Relaxed structures: Pnma NiGe(101) on Fm-3m K2Te(110)

5 cells of NiGe(101) on 3 of K2Te(110), with [10-1] along [001]; the film is strained by +3.6% and +0.7% in the plane and −0.9% along its normal. The learned potential PET-MAD placed the film on the substrate, for up to three pairs of terminations. DFT then relaxed up to 6 Å on each side of the interface, with the rest of the substrate held and the rest of the film rigid, and the same atoms of each slab alone.

The interface (60 Ge, 42 K, 60 Ni and 21 Te atoms), relaxed in r2SCAN+rVV10:
183
Lattice="0 8.1311 0 -17.2487 0 0 0 0 43.2" pbc="T T F"
K -14.379 1.867 6.806
K -8.63 1.867 6.806
K -2.88 1.867 6.806
K -14.378 6.262 6.802
K -8.629 6.262 6.802
K -2.879 6.262 6.802
Te -11.505 8.13 6.872
Te -5.755 8.13 6.872
Te -0.005 8.13 6.872
Te -14.38 4.066 9.543
Te -8.63 4.066 9.543
Te -2.881 4.066 9.543
K -11.502 2.044 9.639
K -5.752 2.044 9.639
K -0.003 2.044 9.639
K -11.502 6.087 9.641
K -5.753 6.087 9.641
K -0.003 6.087 9.641
Te -11.499 0 12.466
Te -5.75 0 12.466
Te 0 0 12.466
K -14.374 2.033 12.466
K -8.624 2.033 12.466
K -2.875 2.033 12.466
K -14.374 6.098 12.466
K -8.624 6.098 12.466
K -2.875 6.098 12.466
K -11.499 2.033 15.341
K -5.75 2.033 15.341
K 0 2.033 15.341
Te -14.374 4.066 15.341
Te -8.624 4.066 15.341
Te -2.875 4.066 15.341
K -11.499 6.098 15.341
K -5.75 6.098 15.341
K 0 6.098 15.341
Te -11.499 0 18.216
Te -5.75 0 18.216
Te 0 0 18.216
K -14.374 2.033 18.216
K -8.624 2.033 18.216
K -2.875 2.033 18.216
K -14.374 6.098 18.216
K -8.624 6.098 18.216
K -2.875 6.098 18.216
K -11.501 2.085 20.924
K -11.503 6.043 20.95
Te -14.382 4.085 20.962
Te -8.622 4.086 20.959
Te -2.879 4.101 21.12
K -17.204 2.083 21.169
K -5.802 2.084 21.163
K -17.197 6.109 21.214
K -5.807 6.111 21.213
K -14.053 2.003 23.642
K -8.957 2.009 23.638
Te -11.502 8.04 23.675
K -2.891 1.866 23.808
K -14.121 5.936 23.932
K -8.883 5.932 23.927
K -2.88 6.141 24.089
Te -16.868 0.002 24.296
Te -6.153 0.004 24.294
Ni -11.512 0.133 26.282
Ni -15.171 0.127 26.405
Ni -7.854 0.127 26.406
Ni -4.71 0.134 26.414
Ni -1.065 0.133 26.415
Ge -11.512 2.487 26.391
Ge -15.018 2.499 26.534
Ge -8.01 2.497 26.535
Ge -4.631 2.495 26.493
Ge -1.146 2.492 26.491
Ni -16.711 4.146 26.547
Ni -13.255 4.116 26.525
Ni -9.77 4.117 26.525
Ni -6.32 4.147 26.547
Ni -2.885 4.127 26.542
Ge -11.512 5.82 26.857
Ge -14.991 5.813 27.019
Ge -8.036 5.814 27.02
Ge -4.598 5.823 26.965
Ge -1.178 5.825 26.967
Ge -13.278 7.908 27.77
Ge -9.747 7.909 27.771
Ge -2.889 7.91 27.816
Ge -16.724 7.867 28.021
Ge -6.3 7.867 28.02
Ni -11.513 1.373 28.624
Ge -16.705 3.096 28.639
Ge -13.222 3.087 28.61
Ge -9.803 3.087 28.61
Ge -6.321 3.097 28.639
Ge -2.888 3.111 28.629
Ni -14.973 1.402 28.7
Ni -8.052 1.401 28.7
Ni -4.589 1.409 28.703
Ni -1.187 1.408 28.703
Ni -16.717 5.488 28.744
Ni -13.198 5.491 28.69
Ni -9.828 5.491 28.69
Ni -6.308 5.489 28.744
Ni -2.889 5.495 28.736
Ni -14.953 3.757 30.177
Ni -11.513 3.766 30.17
Ni -8.072 3.757 30.177
Ni -4.605 3.767 30.184
Ni -1.173 3.767 30.184
Ni -13.243 7.846 30.151
Ni -9.783 7.845 30.151
Ni -2.888 7.854 30.189
Ge -14.939 6.127 30.267
Ge -8.087 6.127 30.267
Ge -4.599 6.144 30.305
Ge -1.178 6.144 30.305
Ge -11.513 6.151 30.279
Ni -16.679 7.842 30.291
Ni -6.346 7.842 30.291
Ge -11.512 1.305 30.94
Ge -14.949 1.317 30.989
Ge -8.076 1.317 30.989
Ge -4.607 1.323 30.993
Ge -1.169 1.323 30.992
Ge -16.688 3.475 31.789
Ge -13.238 3.475 31.789
Ge -9.788 3.475 31.789
Ge -6.338 3.475 31.789
Ge -2.889 3.475 31.789
Ni -14.962 5.079 32.513
Ni -11.512 5.079 32.513
Ni -8.062 5.079 32.513
Ni -4.613 5.079 32.513
Ni -1.163 5.079 32.513
Ge -16.689 6.794 32.496
Ge -13.239 6.794 32.496
Ge -9.789 6.794 32.496
Ge -6.339 6.794 32.496
Ge -2.889 6.794 32.496
Ni -16.687 1.03 32.588
Ni -13.237 1.03 32.588
Ni -9.788 1.03 32.588
Ni -6.338 1.03 32.588
Ni -2.888 1.03 32.588
Ni -16.685 3.276 34.072
Ni -13.235 3.276 34.072
Ni -9.785 3.276 34.072
Ni -6.336 3.276 34.072
Ni -2.886 3.276 34.072
Ni -14.964 7.33 34.067
Ni -11.514 7.33 34.067
Ni -8.064 7.33 34.067
Ni -4.614 7.33 34.067
Ni -1.165 7.33 34.067
Ge -14.96 1.609 34.196
Ge -11.511 1.609 34.196
Ge -8.061 1.609 34.196
Ge -4.611 1.609 34.196
Ge -1.161 1.609 34.196
Ge -14.959 4.93 34.824
Ge -11.509 4.93 34.824
Ge -8.06 4.93 34.824
Ge -4.61 4.93 34.824
Ge -1.16 4.93 34.824
Ge -16.687 7.016 35.872
Ge -13.237 7.016 35.872
Ge -9.788 7.016 35.872
Ge -6.338 7.016 35.872
Ge -2.888 7.016 35.872
Ni -14.964 0.586 36.258
Ni -11.514 0.586 36.258
Ni -8.065 0.586 36.258
Ni -4.615 0.586 36.258
Ni -1.165 0.586 36.258
Ni -16.683 4.635 36.283
Ni -13.233 4.635 36.283
Ni -9.783 4.635 36.283
Ni -6.334 4.635 36.283
Ni -2.884 4.635 36.283
Ge -16.686 2.262 36.404
Ge -13.236 2.262 36.404
Ge -9.787 2.262 36.404
Ge -6.337 2.262 36.404
Ge -2.887 2.262 36.404

The strained slab of Pnma NiGe(101) alone (60 Ge and 60 Ni atoms), relaxed in r2SCAN+rVV10:
120
Lattice="0 8.1311 0 -17.2487 0 0 0 0 24" pbc="T T F"
Ge -14.965 2.439 7.007
Ge -11.513 2.44 7.007
Ge -8.065 2.438 7.006
Ge -4.615 2.441 7.007
Ge -1.165 2.438 7.006
Ni -14.965 0.081 7.112
Ni -11.513 0.081 7.112
Ni -8.065 0.081 7.112
Ni -4.615 0.082 7.112
Ni -1.164 0.081 7.112
Ni -16.691 4.113 7.126
Ni -13.239 4.113 7.126
Ni -9.787 4.113 7.126
Ni -6.343 4.113 7.126
Ni -2.887 4.113 7.126
Ge -14.964 5.816 7.521
Ge -11.514 5.816 7.521
Ge -8.065 5.817 7.522
Ge -4.615 5.816 7.52
Ge -1.165 5.817 7.522
Ge -16.689 7.86 8.542
Ge -13.239 7.86 8.54
Ge -9.789 7.86 8.542
Ge -6.34 7.86 8.541
Ge -2.89 7.86 8.54
Ge -16.689 3.079 9.193
Ge -13.239 3.08 9.192
Ge -9.789 3.079 9.193
Ge -6.339 3.08 9.193
Ge -2.89 3.08 9.193
Ni -14.963 1.415 9.326
Ni -11.515 1.415 9.326
Ni -8.064 1.414 9.326
Ni -4.615 1.415 9.326
Ni -1.166 1.414 9.326
Ni -16.688 5.472 9.328
Ni -13.239 5.472 9.327
Ni -9.79 5.472 9.328
Ni -6.338 5.472 9.328
Ni -2.891 5.472 9.328
Ni -14.964 3.729 10.8
Ni -11.514 3.729 10.8
Ni -8.065 3.729 10.8
Ni -4.615 3.729 10.8
Ni -1.165 3.729 10.8
Ge -14.963 6.1 10.897
Ge -11.514 6.1 10.897
Ge -8.064 6.1 10.897
Ge -4.615 6.1 10.898
Ge -1.165 6.1 10.897
Ni -16.689 7.816 10.863
Ni -13.239 7.816 10.862
Ni -9.789 7.816 10.863
Ni -6.34 7.816 10.863
Ni -2.89 7.816 10.862
Ge -14.963 1.29 11.604
Ge -11.514 1.29 11.604
Ge -8.064 1.29 11.604
Ge -4.614 1.29 11.604
Ge -1.165 1.29 11.604
Ge -16.689 3.436 12.409
Ge -13.239 3.436 12.409
Ge -9.79 3.436 12.409
Ge -6.34 3.436 12.409
Ge -2.89 3.436 12.409
Ni -14.963 5.04 13.132
Ni -11.514 5.04 13.132
Ni -8.064 5.04 13.132
Ni -4.614 5.04 13.132
Ni -1.164 5.04 13.132
Ge -16.69 6.756 13.115
Ge -13.24 6.756 13.115
Ge -9.79 6.756 13.115
Ge -6.34 6.756 13.115
Ge -2.891 6.756 13.115
Ni -16.688 0.991 13.207
Ni -13.239 0.991 13.207
Ni -9.789 0.991 13.207
Ni -6.339 0.991 13.207
Ni -2.889 0.991 13.207
Ni -16.686 3.238 14.691
Ni -13.236 3.238 14.691
Ni -9.787 3.238 14.691
Ni -6.337 3.238 14.691
Ni -2.887 3.238 14.691
Ni -14.965 7.291 14.687
Ni -11.515 7.291 14.687
Ni -8.065 7.291 14.687
Ni -4.616 7.291 14.687
Ni -1.166 7.291 14.687
Ge -14.962 1.57 14.816
Ge -11.512 1.57 14.816
Ge -8.062 1.57 14.816
Ge -4.612 1.57 14.816
Ge -1.163 1.57 14.816
Ge -14.961 4.891 15.444
Ge -11.511 4.891 15.444
Ge -8.061 4.891 15.444
Ge -4.611 4.891 15.444
Ge -1.162 4.891 15.444
Ge -16.688 6.977 16.492
Ge -13.239 6.977 16.492
Ge -9.789 6.977 16.492
Ge -6.339 6.977 16.492
Ge -2.889 6.977 16.492
Ni -14.966 0.547 16.878
Ni -11.516 0.547 16.878
Ni -8.066 0.547 16.878
Ni -4.616 0.547 16.878
Ni -1.167 0.547 16.878
Ni -16.684 4.596 16.903
Ni -13.234 4.596 16.903
Ni -9.785 4.596 16.903
Ni -6.335 4.596 16.903
Ni -2.885 4.596 16.903
Ge -16.687 2.223 17.024
Ge -13.238 2.223 17.024
Ge -9.788 2.223 17.024
Ge -6.338 2.223 17.024
Ge -2.888 2.223 17.024

The interface (60 Ge, 42 K, 60 Ni and 21 Te atoms), relaxed in r2SCAN+rVV10:
183
Lattice="0 8.1311 0 -17.2487 0 0 0 0 43.2" pbc="T T F"
K -14.379 1.867 6.682
K -8.63 1.867 6.682
K -2.88 1.867 6.682
K -14.378 6.262 6.678
K -8.629 6.262 6.678
K -2.879 6.262 6.678
Te -11.505 8.13 6.748
Te -5.755 8.13 6.748
Te -0.005 8.13 6.748
Te -14.38 4.066 9.418
Te -8.63 4.066 9.418
Te -2.881 4.066 9.418
K -11.502 2.044 9.514
K -5.752 2.044 9.514
K -0.003 2.044 9.514
K -11.502 6.087 9.516
K -5.753 6.087 9.516
K -0.003 6.087 9.516
Te -11.499 0 12.341
Te -5.75 0 12.341
Te 0 0 12.341
K -14.374 2.033 12.341
K -8.624 2.033 12.341
K -2.875 2.033 12.341
K -14.374 6.098 12.341
K -8.624 6.098 12.341
K -2.875 6.098 12.341
K -11.499 2.033 15.216
K -5.75 2.033 15.216
K 0 2.033 15.216
Te -14.374 4.066 15.216
Te -8.624 4.066 15.216
Te -2.875 4.066 15.216
K -11.499 6.098 15.216
K -5.75 6.098 15.216
K 0 6.098 15.216
Te -11.499 0 18.091
Te -5.75 0 18.091
Te 0 0 18.091
K -14.374 2.033 18.091
K -8.624 2.033 18.091
K -2.875 2.033 18.091
K -14.374 6.098 18.091
K -8.624 6.098 18.091
K -2.875 6.098 18.091
Te -2.871 4.118 20.836
Te -14.407 4.032 20.856
Te -8.583 4.031 20.855
K -11.495 2.101 20.955
K -5.633 2.097 20.971
K -0.107 2.099 20.972
K -11.495 6.046 20.966
K -5.714 6.131 21.005
K -0.029 6.131 21.005
K -14.402 1.657 23.489
K -8.58 1.651 23.488
K -2.866 6.197 23.546
K -14.391 5.941 23.641
K -8.586 5.937 23.641
Te -11.493 0.008 23.883
K -2.873 2.369 23.924
Te -5.459 0.205 23.965
Te -0.28 0.211 23.968
Ge -11.498 4.032 25.747
Ge -4.904 4.141 25.802
Ge -0.843 4.137 25.805
Ge -14.93 3.514 25.936
Ge -8.072 3.512 25.936
Ge -11.498 6.727 26.375
Ge -4.775 6.782 26.429
Ge -0.974 6.786 26.431
Ni -4.778 1.01 26.549
Ni -0.966 1.018 26.547
Ni -2.873 5.235 26.539
Ni -11.497 1.055 26.559
Ni -16.23 5.329 26.645
Ni -13.456 5.269 26.648
Ni -9.541 5.268 26.648
Ni -6.768 5.326 26.644
Ge -14.865 7.19 26.586
Ge -8.133 7.189 26.586
Ni -14.953 1.319 26.832
Ni -8.047 1.318 26.833
Ge -2.874 1.751 27.77
Ni -2.875 7.552 27.984
Ge -13.106 1.871 28.094
Ge -9.892 1.872 28.098
Ni -4.518 3.505 28.058
Ni -1.231 3.505 28.06
Ni -11.499 3.622 28.086
Ni -16.679 7.611 28.118
Ni -13.079 7.637 28.082
Ni -9.918 7.636 28.083
Ni -6.318 7.61 28.117
Ge -16.747 1.873 28.165
Ge -6.249 1.872 28.161
Ni -14.908 3.579 28.252
Ni -8.088 3.579 28.252
Ge -2.874 5.16 28.809
Ge -16.683 5.163 28.866
Ge -13.226 5.212 28.899
Ge -9.771 5.211 28.899
Ge -6.314 5.163 28.866
Ge -11.499 7.334 29.75
Ge -4.556 7.332 29.668
Ge -1.194 7.332 29.668
Ge -14.906 7.351 29.67
Ge -8.091 7.351 29.67
Ge -11.5 2.541 30.33
Ge -4.581 2.511 30.299
Ge -1.169 2.511 30.3
Ni -16.681 0.81 30.436
Ni -13.22 0.834 30.441
Ni -9.778 0.834 30.441
Ni -6.317 0.81 30.436
Ni -2.875 0.821 30.421
Ge -14.955 2.502 30.358
Ge -8.044 2.502 30.358
Ni -14.959 4.883 30.502
Ni -11.498 4.898 30.496
Ni -8.037 4.882 30.502
Ni -4.581 4.876 30.463
Ni -1.167 4.876 30.463
Ni -16.675 3.124 31.936
Ni -13.225 3.124 31.936
Ni -9.775 3.124 31.936
Ni -6.326 3.124 31.936
Ni -2.876 3.124 31.936
Ni -14.946 7.205 32.008
Ni -11.497 7.205 32.008
Ni -8.047 7.205 32.008
Ni -4.597 7.205 32.008
Ni -1.147 7.205 32.008
Ge -16.672 5.505 32.063
Ge -13.223 5.505 32.063
Ge -9.773 5.505 32.063
Ge -6.323 5.505 32.063
Ge -2.873 5.505 32.063
Ge -16.674 0.679 32.751
Ge -13.224 0.679 32.751
Ge -9.774 0.679 32.751
Ge -6.324 0.679 32.751
Ge -2.875 0.679 32.751
Ge -14.951 2.839 33.569
Ge -11.501 2.839 33.569
Ge -8.052 2.839 33.569
Ge -4.602 2.839 33.569
Ge -1.152 2.839 33.569
Ni -16.676 4.441 34.236
Ni -13.226 4.441 34.236
Ni -9.777 4.441 34.236
Ni -6.327 4.441 34.236
Ni -2.877 4.441 34.236
Ge -14.951 6.165 34.27
Ge -11.501 6.165 34.27
Ge -8.052 6.165 34.27
Ge -4.602 6.165 34.27
Ge -1.152 6.165 34.27
Ni -14.95 0.432 34.391
Ni -11.5 0.432 34.391
Ni -8.05 0.432 34.391
Ni -4.6 0.432 34.391
Ni -1.151 0.432 34.391
Ni -16.675 6.861 35.665
Ni -13.225 6.861 35.665
Ni -9.776 6.861 35.665
Ni -6.326 6.861 35.665
Ni -2.876 6.861 35.665
Ni -14.949 2.853 35.848
Ni -11.499 2.853 35.848
Ni -8.05 2.853 35.848
Ni -4.6 2.853 35.848
Ni -1.15 2.853 35.848
Ge -16.673 1.126 35.95
Ge -13.223 1.126 35.95
Ge -9.773 1.126 35.95
Ge -6.323 1.126 35.95
Ge -2.874 1.126 35.95
Ge -16.679 4.568 36.555
Ge -13.229 4.568 36.555
Ge -9.779 4.568 36.555
Ge -6.33 4.568 36.555
Ge -2.88 4.568 36.555

The strained slab of Pnma NiGe(101) alone (60 Ge and 60 Ni atoms), relaxed in r2SCAN+rVV10:
120
Lattice="0 8.1311 0 -17.2487 0 0 0 0 24" pbc="T T F"
Ge -4.595 4.212 6.638
Ge -8.294 3.328 6.66
Ge -0.896 3.327 6.66
Ge -14.967 3.444 6.671
Ge -11.474 3.446 6.671
Ge -14.969 6.8 7.244
Ge -11.477 6.798 7.243
Ge -8.119 6.954 7.239
Ge -1.076 6.956 7.237
Ge -4.601 6.722 7.292
Ni -16.778 5.144 7.416
Ni -13.224 5.099 7.378
Ni -9.667 5.143 7.416
Ni -6.689 5.093 7.358
Ni -2.499 5.093 7.355
Ni -14.989 1.094 7.563
Ni -11.458 1.094 7.563
Ni -8.129 1.125 7.574
Ni -1.067 1.126 7.575
Ni -4.601 0.898 7.744
Ni -13.223 7.535 8.813
Ni -2.844 7.527 8.847
Ge -13.223 1.8 8.904
Ge -6.363 1.794 8.928
Ge -2.836 1.794 8.925
Ni -4.6 3.419 8.92
Ni -16.629 7.544 8.873
Ni -9.818 7.544 8.872
Ni -6.355 7.527 8.85
Ge -16.644 1.789 9.018
Ge -9.802 1.789 9.016
Ni -14.98 3.524 9.005
Ni -11.467 3.524 9.005
Ni -8.095 3.503 9.013
Ni -1.103 3.502 9.013
Ge -13.223 5.116 9.635
Ge -6.326 5.1 9.612
Ge -2.872 5.099 9.609
Ge -16.677 5.161 9.687
Ge -9.77 5.161 9.686
Ge -14.912 7.27 10.488
Ge -11.535 7.27 10.487
Ge -8.052 7.275 10.486
Ge -4.599 7.265 10.457
Ge -1.147 7.274 10.486
Ni -13.223 0.769 11.244
Ni -6.32 0.757 11.244
Ni -2.879 0.757 11.243
Ge -8.053 2.442 11.172
Ge -1.148 2.442 11.172
Ge -14.946 2.455 11.175
Ge -11.503 2.455 11.175
Ge -4.6 2.45 11.154
Ni -4.598 4.821 11.249
Ni -16.655 0.738 11.262
Ni -9.794 0.738 11.262
Ni -14.937 4.834 11.287
Ni -11.51 4.834 11.287
Ni -8.033 4.829 11.292
Ni -1.166 4.829 11.291
Ni -16.675 3.053 12.747
Ni -13.225 3.053 12.747
Ni -9.775 3.053 12.747
Ni -6.326 3.053 12.747
Ni -2.876 3.053 12.747
Ni -14.946 7.135 12.819
Ni -11.497 7.135 12.819
Ni -8.047 7.135 12.819
Ni -4.597 7.135 12.819
Ni -1.147 7.135 12.819
Ge -16.672 5.434 12.875
Ge -13.223 5.434 12.875
Ge -9.773 5.434 12.875
Ge -6.323 5.434 12.875
Ge -2.873 5.434 12.875
Ge -16.674 0.609 13.562
Ge -13.224 0.609 13.562
Ge -9.774 0.609 13.562
Ge -6.324 0.609 13.562
Ge -2.875 0.609 13.562
Ge -14.951 2.768 14.381
Ge -11.501 2.768 14.381
Ge -8.052 2.768 14.381
Ge -4.602 2.768 14.381
Ge -1.152 2.768 14.381
Ni -16.676 4.37 15.048
Ni -13.226 4.37 15.048
Ni -9.777 4.37 15.048
Ni -6.327 4.37 15.048
Ni -2.877 4.37 15.048
Ge -14.951 6.094 15.081
Ge -11.501 6.094 15.081
Ge -8.052 6.094 15.081
Ge -4.602 6.094 15.081
Ge -1.152 6.094 15.081
Ni -14.95 0.361 15.202
Ni -11.5 0.361 15.202
Ni -8.05 0.361 15.202
Ni -4.6 0.361 15.202
Ni -1.151 0.361 15.202
Ni -16.675 6.79 16.476
Ni -13.225 6.79 16.476
Ni -9.776 6.79 16.476
Ni -6.326 6.79 16.476
Ni -2.876 6.79 16.476
Ni -14.949 2.783 16.659
Ni -11.499 2.783 16.659
Ni -8.05 2.783 16.659
Ni -4.6 2.783 16.659
Ni -1.15 2.783 16.659
Ge -16.673 1.055 16.761
Ge -13.223 1.055 16.761
Ge -9.773 1.055 16.761
Ge -6.323 1.055 16.761
Ge -2.874 1.055 16.761
Ge -16.679 4.497 17.366
Ge -13.229 4.497 17.366
Ge -9.78 4.497 17.366
Ge -6.33 4.497 17.366
Ge -2.88 4.497 17.366
